Relaxed structures from a DFT study of the reaction BH3(g) → BH2* + H* (dissociative adsorption; BH2 goes to the Ge atom and H to the Si atom) at two neighbouring rebonded atoms at a step's foot (bare Si and bare Ge) on otherwise H-covered Si(001)-2×1 with rebonded SB steps

They can include metastable forms and reference structures, such as a clean host or a free molecule. Learned potentials proposed many of the starting structures, and made any amorphous part.

A slab (BGeH93Si203), relaxed in r2SCAN+rVV10 with the first 128 atoms held:
298
Lattice="15.3748 0 0 0 30.7495 0 0 0 22.5" pbc="T T F"
H 1.922 0.789 6
H 5.766 0.789 6
H 9.609 0.789 6
H 13.453 0.789 6
H 1.922 3.055 6
H 5.766 3.055 6
H 9.609 3.055 6
H 13.453 3.055 6
H 1.922 4.633 6
H 5.766 4.633 6
H 9.609 4.633 6
H 13.453 4.633 6
H 1.922 6.899 6
H 5.766 6.899 6
H 9.609 6.899 6
H 13.453 6.899 6
H 1.922 8.476 6
H 5.766 8.476 6
H 9.609 8.476 6
H 13.453 8.476 6
H 1.922 10.742 6
H 5.766 10.742 6
H 9.609 10.742 6
H 13.453 10.742 6
H 1.922 12.32 6
H 5.766 12.32 6
H 9.609 12.32 6
H 13.453 12.32 6
H 1.922 14.586 6
H 5.766 14.586 6
H 9.609 14.586 6
H 13.453 14.586 6
H 1.922 16.164 6
H 5.766 16.164 6
H 9.609 16.164 6
H 13.453 16.164 6
H 1.922 18.43 6
H 5.766 18.43 6
H 9.609 18.43 6
H 13.453 18.43 6
H 1.922 20.007 6
H 5.766 20.007 6
H 9.609 20.007 6
H 13.453 20.007 6
H 1.922 22.273 6
H 5.766 22.273 6
H 9.609 22.273 6
H 13.453 22.273 6
H 1.922 23.851 6
H 5.766 23.851 6
H 9.609 23.851 6
H 13.453 23.851 6
H 1.922 26.117 6
H 5.766 26.117 6
H 9.609 26.117 6
H 13.453 26.117 6
H 1.922 27.695 6
H 5.766 27.695 6
H 9.609 27.695 6
H 13.453 27.695 6
H 1.922 29.961 6
H 5.766 29.961 6
H 9.609 29.961 6
H 13.453 29.961 6
Si 1.922 1.922 6.968
Si 5.766 1.922 6.968
Si 9.609 1.922 6.968
Si 13.453 1.922 6.968
Si 1.922 5.766 6.968
Si 5.766 5.766 6.968
Si 9.609 5.766 6.968
Si 13.453 5.766 6.968
Si 1.922 9.609 6.968
Si 5.766 9.609 6.968
Si 9.609 9.609 6.968
Si 13.453 9.609 6.968
Si 1.922 13.453 6.968
Si 5.766 13.453 6.968
Si 9.609 13.453 6.968
Si 13.453 13.453 6.968
Si 1.922 17.297 6.968
Si 5.766 17.297 6.968
Si 9.609 17.297 6.968
Si 13.453 17.297 6.968
Si 1.922 21.14 6.968
Si 5.766 21.14 6.968
Si 9.609 21.14 6.968
Si 13.453 21.14 6.968
Si 1.922 24.984 6.968
Si 5.766 24.984 6.968
Si 9.609 24.984 6.968
Si 13.453 24.984 6.968
Si 1.922 28.828 6.968
Si 5.766 28.828 6.968
Si 9.609 28.828 6.968
Si 13.453 28.828 6.968
Si 0 1.922 8.327
Si 3.844 1.922 8.327
Si 7.687 1.922 8.327
Si 11.531 1.922 8.327
Si 0 5.766 8.327
Si 3.844 5.766 8.327
Si 7.687 5.766 8.327
Si 11.531 5.766 8.327
Si 0 9.609 8.327
Si 3.844 9.609 8.327
Si 7.687 9.609 8.327
Si 11.531 9.609 8.327
Si 0 13.453 8.327
Si 3.844 13.453 8.327
Si 7.687 13.453 8.327
Si 11.531 13.453 8.327
Si 0 17.297 8.327
Si 3.844 17.297 8.327
Si 7.687 17.297 8.327
Si 11.531 17.297 8.327
Si 0 21.14 8.327
Si 3.844 21.14 8.327
Si 7.687 21.14 8.327
Si 11.531 21.14 8.327
Si 0 24.984 8.327
Si 3.844 24.984 8.327
Si 7.687 24.984 8.327
Si 11.531 24.984 8.327
Si 0 28.828 8.327
Si 3.844 28.828 8.327
Si 7.687 28.828 8.327
Si 11.531 28.828 8.327
Si 3.841 3.844 9.63
Si 7.685 3.843 9.63
Si 11.528 3.844 9.631
Si 15.371 3.844 9.631
Si 0.001 11.533 9.603
Si 3.875 11.53 9.607
Si 7.72 11.515 9.649
Si 11.555 11.523 9.626
Si 3.863 26.911 9.615
Si 7.667 26.911 9.615
Si 11.551 26.911 9.615
Si 15.355 26.911 9.615
Si 3.871 15.382 9.666
Si 7.667 15.38 9.671
Si 11.557 15.381 9.67
Si 15.354 15.384 9.665
Si 3.877 19.219 9.71
Si 7.654 19.22 9.709
Si 11.564 19.219 9.71
Si 15.342 19.22 9.71
Si 3.868 23.057 9.668
Si 7.662 23.057 9.668
Si 11.556 23.057 9.668
Si 15.35 23.057 9.668
Si 3.835 7.715 9.791
Si 7.663 7.707 9.775
Si 11.517 7.718 9.795
Si 15.363 7.718 9.794
Si 3.845 30.719 9.794
Si 7.684 30.719 9.794
Si 11.532 30.719 9.794
Si 15.372 30.719 9.794
Si 1.918 3.845 10.944
Si 5.762 3.844 10.944
Si 9.605 3.836 10.944
Si 13.449 3.849 10.947
Si 1.936 11.503 10.864
Si 5.779 11.59 10.94
Si 13.477 11.614 10.929
Si 1.925 15.388 10.95
Si 1.922 26.942 10.869
Si 9.609 26.94 10.868
Si 9.664 11.439 10.967
Si 9.613 15.369 10.962
Si 1.922 19.223 11.005
Si 9.608 19.218 11.004
Si 1.922 23.059 10.952
Si 9.609 23.057 10.951
Si 5.765 26.859 10.957
Si 13.453 26.86 10.958
Si 5.766 15.435 11.07
Si 13.459 15.448 11.066
Si 5.765 23.012 11.072
Si 13.453 23.013 11.072
Si 9.567 7.727 11.208
Si 1.912 7.757 11.233
Si 5.751 7.773 11.236
Si 13.441 7.776 11.244
Si 5.765 19.223 11.173
Si 13.454 19.227 11.174
Si 1.92 30.681 11.234
Si 5.764 30.66 11.244
Si 9.607 30.678 11.233
Si 13.452 30.661 11.244
Si 1.933 13.401 12.154
Si 9.626 13.382 12.19
Si 1.921 25.045 12.161
Si 9.609 25.044 12.16
Si 5.77 13.477 12.328
Si 13.476 13.497 12.327
Si 1.924 17.274 12.303
Si 9.608 17.269 12.303
Si 1.922 21.171 12.304
Si 9.608 21.169 12.302
Si 5.765 24.969 12.337
Si 13.453 24.97 12.338
Si 1.918 2.011 12.428
Si 5.762 2.003 12.426
Si 9.605 2.005 12.429
Si 13.449 2.005 12.425
Si 1.916 5.678 12.429
Si 5.76 5.683 12.427
Si 9.599 5.668 12.427
Si 13.443 5.687 12.435
Si 1.918 9.852 12.518
Si 5.72 9.885 12.524
Si 13.489 9.911 12.496
Si 1.921 28.59 12.525
Si 9.608 28.588 12.523
Si 9.525 9.718 12.609
Si 5.766 17.279 12.554
Si 13.456 17.285 12.557
Si 5.765 21.169 12.555
Si 13.453 21.172 12.556
Si 5.765 28.559 12.559
Si 13.453 28.561 12.559
Si 3.841 2.639 13.641
Si 7.681 2.636 13.642
Si 11.529 2.636 13.639
Si 15.369 2.639 13.641
Si 3.84 5.05 13.642
Si 7.68 5.047 13.644
Si 11.522 5.047 13.646
Si 15.368 5.051 13.644
Si 0.077 13.147 13.561
Si 3.788 13.139 13.563
Si 7.745 13.14 13.569
Si 11.507 13.222 13.589
Si 0.062 25.306 13.567
Si 3.781 25.306 13.567
Si 7.749 25.306 13.566
Si 11.468 25.309 13.566
Si 3.804 10.642 13.727
Si 7.621 10.641 13.725
Si 0.029 10.651 13.718
Si 0.023 27.805 13.736
Si 3.819 27.804 13.736
Si 7.711 27.804 13.735
Si 11.507 27.806 13.735
Si 0.119 17.188 13.804
Si 3.73 17.187 13.803
Si 7.802 17.191 13.803
Si 11.415 17.213 13.803
Si 0.116 21.261 13.804
Si 3.728 21.261 13.803
Si 7.802 21.263 13.802
Si 11.414 21.27 13.802
Ge 11.692 10.733 13.901
H 11.097 8.194 14.308
B 10.55 9.241 14.526
Si 0.719 15.075 14.899
Si 3.139 15.073 14.898
Si 8.393 15.081 14.905
Si 10.818 15.126 14.921
Si 0.712 23.374 14.901
Si 3.133 23.373 14.901
Si 8.398 23.375 14.9
Si 10.818 23.379 14.9
H 3.84 2.113 15.039
H 7.68 2.107 15.039
H 11.53 2.107 15.036
H 15.37 2.113 15.039
H -0.001 5.575 15.042
H 3.839 5.576 15.039
H 7.683 5.574 15.041
H 11.518 5.557 15.047
Si 0.717 19.224 14.981
Si 3.131 19.224 14.98
Si 8.4 19.229 14.98
Si 10.814 19.242 14.982
H 3.808 10.144 15.134
H 0.018 10.151 15.124
H 7.559 10.178 15.137
H 0.039 28.296 15.146
H 3.804 28.295 15.146
H 7.727 28.295 15.145
H 11.49 28.296 15.145
H 9.718 9.348 15.368
H 0.233 15.069 16.312
H 3.625 15.072 16.311
H 7.909 15.083 16.318
H 11.299 15.122 16.334
H 0.228 23.372 16.314
H 3.617 23.372 16.314
H 7.912 23.372 16.313
H 11.304 23.374 16.313
H 0.223 19.222 16.391
H 3.626 19.223 16.39
H 7.905 19.226 16.39
H 11.311 19.232 16.39

A slab (BGeH93Si203), relaxed in r2SCAN+rVV10 with the first 128 atoms held:
298
Lattice="15.3748 0 0 0 30.7495 0 0 0 22.5" pbc="T T F"
H 1.922 0.789 6
H 5.766 0.789 6
H 9.609 0.789 6
H 13.453 0.789 6
H 1.922 3.055 6
H 5.766 3.055 6
H 9.609 3.055 6
H 13.453 3.055 6
H 1.922 4.633 6
H 5.766 4.633 6
H 9.609 4.633 6
H 13.453 4.633 6
H 1.922 6.899 6
H 5.766 6.899 6
H 9.609 6.899 6
H 13.453 6.899 6
H 1.922 8.476 6
H 5.766 8.476 6
H 9.609 8.476 6
H 13.453 8.476 6
H 1.922 10.742 6
H 5.766 10.742 6
H 9.609 10.742 6
H 13.453 10.742 6
H 1.922 12.32 6
H 5.766 12.32 6
H 9.609 12.32 6
H 13.453 12.32 6
H 1.922 14.586 6
H 5.766 14.586 6
H 9.609 14.586 6
H 13.453 14.586 6
H 1.922 16.164 6
H 5.766 16.164 6
H 9.609 16.164 6
H 13.453 16.164 6
H 1.922 18.43 6
H 5.766 18.43 6
H 9.609 18.43 6
H 13.453 18.43 6
H 1.922 20.007 6
H 5.766 20.007 6
H 9.609 20.007 6
H 13.453 20.007 6
H 1.922 22.273 6
H 5.766 22.273 6
H 9.609 22.273 6
H 13.453 22.273 6
H 1.922 23.851 6
H 5.766 23.851 6
H 9.609 23.851 6
H 13.453 23.851 6
H 1.922 26.117 6
H 5.766 26.117 6
H 9.609 26.117 6
H 13.453 26.117 6
H 1.922 27.695 6
H 5.766 27.695 6
H 9.609 27.695 6
H 13.453 27.695 6
H 1.922 29.961 6
H 5.766 29.961 6
H 9.609 29.961 6
H 13.453 29.961 6
Si 1.922 1.922 6.968
Si 5.766 1.922 6.968
Si 9.609 1.922 6.968
Si 13.453 1.922 6.968
Si 1.922 5.766 6.968
Si 5.766 5.766 6.968
Si 9.609 5.766 6.968
Si 13.453 5.766 6.968
Si 1.922 9.609 6.968
Si 5.766 9.609 6.968
Si 9.609 9.609 6.968
Si 13.453 9.609 6.968
Si 1.922 13.453 6.968
Si 5.766 13.453 6.968
Si 9.609 13.453 6.968
Si 13.453 13.453 6.968
Si 1.922 17.297 6.968
Si 5.766 17.297 6.968
Si 9.609 17.297 6.968
Si 13.453 17.297 6.968
Si 1.922 21.14 6.968
Si 5.766 21.14 6.968
Si 9.609 21.14 6.968
Si 13.453 21.14 6.968
Si 1.922 24.984 6.968
Si 5.766 24.984 6.968
Si 9.609 24.984 6.968
Si 13.453 24.984 6.968
Si 1.922 28.828 6.968
Si 5.766 28.828 6.968
Si 9.609 28.828 6.968
Si 13.453 28.828 6.968
Si 0 1.922 8.327
Si 3.844 1.922 8.327
Si 7.687 1.922 8.327
Si 11.531 1.922 8.327
Si 0 5.766 8.327
Si 3.844 5.766 8.327
Si 7.687 5.766 8.327
Si 11.531 5.766 8.327
Si 0 9.609 8.327
Si 3.844 9.609 8.327
Si 7.687 9.609 8.327
Si 11.531 9.609 8.327
Si 0 13.453 8.327
Si 3.844 13.453 8.327
Si 7.687 13.453 8.327
Si 11.531 13.453 8.327
Si 0 17.297 8.327
Si 3.844 17.297 8.327
Si 7.687 17.297 8.327
Si 11.531 17.297 8.327
Si 0 21.14 8.327
Si 3.844 21.14 8.327
Si 7.687 21.14 8.327
Si 11.531 21.14 8.327
Si 0 24.984 8.327
Si 3.844 24.984 8.327
Si 7.687 24.984 8.327
Si 11.531 24.984 8.327
Si 0 28.828 8.327
Si 3.844 28.828 8.327
Si 7.687 28.828 8.327
Si 11.531 28.828 8.327
Si 0.002 3.843 9.63
Si 3.845 3.844 9.63
Si 7.688 3.844 9.63
Si 11.53 3.844 9.631
Si 3.882 11.519 9.638
Si 7.629 11.536 9.592
Si 11.579 11.532 9.597
Si 15.343 11.517 9.641
Si 3.863 26.911 9.615
Si 7.668 26.911 9.616
Si 11.55 26.911 9.616
Si 15.355 26.91 9.616
Si 3.869 15.379 9.671
Si 7.657 15.383 9.666
Si 11.558 15.381 9.668
Si 15.35 15.379 9.673
Si 3.875 19.219 9.71
Si 7.653 19.219 9.71
Si 11.563 19.219 9.711
Si 15.342 19.218 9.711
Si 3.868 23.057 9.668
Si 7.662 23.057 9.668
Si 11.556 23.057 9.669
Si 15.35 23.056 9.669
Si 0.004 7.72 9.8
Si 3.859 7.724 9.807
Si 7.669 7.708 9.78
Si 11.545 7.712 9.783
Si 3.846 30.719 9.794
Si 7.686 30.719 9.794
Si 11.533 30.719 9.795
Si 15.373 30.719 9.795
Si 9.602 11.578 10.75
Si 1.923 3.843 10.945
Si 5.767 3.844 10.945
Si 9.609 3.848 10.947
Si 13.454 3.837 10.943
Si 1.927 11.492 10.875
Si 9.606 15.41 10.94
Si 1.922 26.939 10.869
Si 9.609 26.943 10.869
Si 5.786 11.547 11.018
Si 13.43 11.547 11.019
Si 1.923 15.375 10.958
Si 1.921 19.216 11.007
Si 9.607 19.229 11.005
Si 1.921 23.055 10.953
Si 9.609 23.061 10.952
Si 5.765 26.857 10.957
Si 13.453 26.856 10.957
Si 5.766 15.418 11.079
Si 13.451 15.418 11.08
Si 5.765 23.009 11.072
Si 13.453 23.008 11.073
Si 9.603 7.731 11.171
Si 1.929 7.757 11.24
Si 5.764 19.218 11.172
Si 13.452 19.216 11.174
Si 1.922 30.678 11.234
Si 5.766 30.66 11.245
Si 9.609 30.681 11.234
Si 13.453 30.658 11.245
Si 5.781 7.791 11.279
Si 13.455 7.762 11.258
Si 9.591 13.422 12.127
Si 1.927 13.387 12.171
Si 1.921 25.042 12.161
Si 9.609 25.047 12.161
Si 9.513 9.874 12.266
Si 1.921 17.266 12.305
Si 9.604 17.285 12.303
Si 1.921 21.167 12.304
Si 9.608 21.176 12.304
Si 5.765 24.967 12.338
Si 13.452 24.966 12.338
Si 1.924 2.008 12.428
Si 5.767 2.003 12.427
Si 9.609 2.012 12.428
Si 13.453 2.001 12.428
Si 1.925 5.675 12.431
Si 5.769 5.682 12.428
Si 9.607 5.685 12.43
Si 13.456 5.67 12.428
Si 5.778 13.464 12.356
Si 13.451 13.463 12.365
Si 1.947 9.847 12.533
Si 1.922 28.587 12.525
Si 9.609 28.59 12.526
Si 5.763 17.272 12.552
Si 13.453 17.269 12.558
Si 5.764 21.165 12.554
Si 13.452 21.163 12.556
Si 5.765 28.558 12.559
Si 13.453 28.557 12.559
Si 13.463 9.826 12.651
Si 5.859 9.871 12.681
Si 0 2.634 13.642
Si 3.847 2.637 13.642
Si 7.688 2.64 13.643
Si 11.531 2.64 13.642
Si 0.002 5.044 13.644
Si 3.849 5.047 13.644
Si 7.687 5.051 13.646
Si 11.531 5.052 13.642
Ge 11.313 10.662 13.643
Si 0.069 13.131 13.584
Si 3.789 13.129 13.579
Si 7.771 13.117 13.569
Si 11.432 13.205 13.557
Si 0.062 25.303 13.567
Si 3.781 25.303 13.567
Si 7.749 25.306 13.567
Si 11.468 25.306 13.567
Si 0.024 27.801 13.736
Si 3.82 27.802 13.736
Si 7.711 27.804 13.736
Si 11.507 27.804 13.736
Si 0.056 10.63 13.769
Si 3.845 10.627 13.767
Si 7.905 10.623 13.829
Si 0.116 17.18 13.806
Si 3.728 17.181 13.804
Si 7.797 17.186 13.802
Si 11.411 17.198 13.802
Si 0.115 21.256 13.804
Si 3.727 21.256 13.803
Si 7.801 21.261 13.803
Si 11.414 21.263 13.803
Si 0.718 15.07 14.91
Si 3.138 15.068 14.905
Si 8.382 15.069 14.892
Si 10.793 15.105 14.912
Si 0.711 23.369 14.9
Si 3.132 23.369 14.9
Si 8.397 23.373 14.901
Si 10.818 23.375 14.901
H 0.001 2.106 15.039
H 3.846 2.109 15.039
H 7.689 2.111 15.039
H 11.53 2.116 15.04
H -0.001 5.572 15.041
H 3.846 5.573 15.041
H 7.689 5.577 15.043
H 11.533 5.58 15.038
Si 0.715 19.219 14.981
Si 3.129 19.219 14.98
Si 8.397 19.223 14.98
Si 10.812 19.23 14.982
H 10.48 10.22 15.055
H 0.039 28.293 15.146
H 3.804 28.293 15.146
H 7.726 28.295 15.146
H 11.492 28.295 15.146
H 0.101 10.149 15.181
H 3.764 10.158 15.182
H 9.138 8.72 15.421
B 9.033 9.918 15.41
H 0.231 15.073 16.322
H 3.621 15.075 16.319
H 7.889 15.069 16.302
H 11.301 15.079 16.316
H 0.227 23.369 16.314
H 3.616 23.368 16.313
H 7.913 23.373 16.314
H 11.303 23.373 16.314
H 0.221 19.219 16.391
H 3.623 19.219 16.39
H 7.904 19.225 16.39
H 11.306 19.226 16.391
H 9.067 10.506 16.454
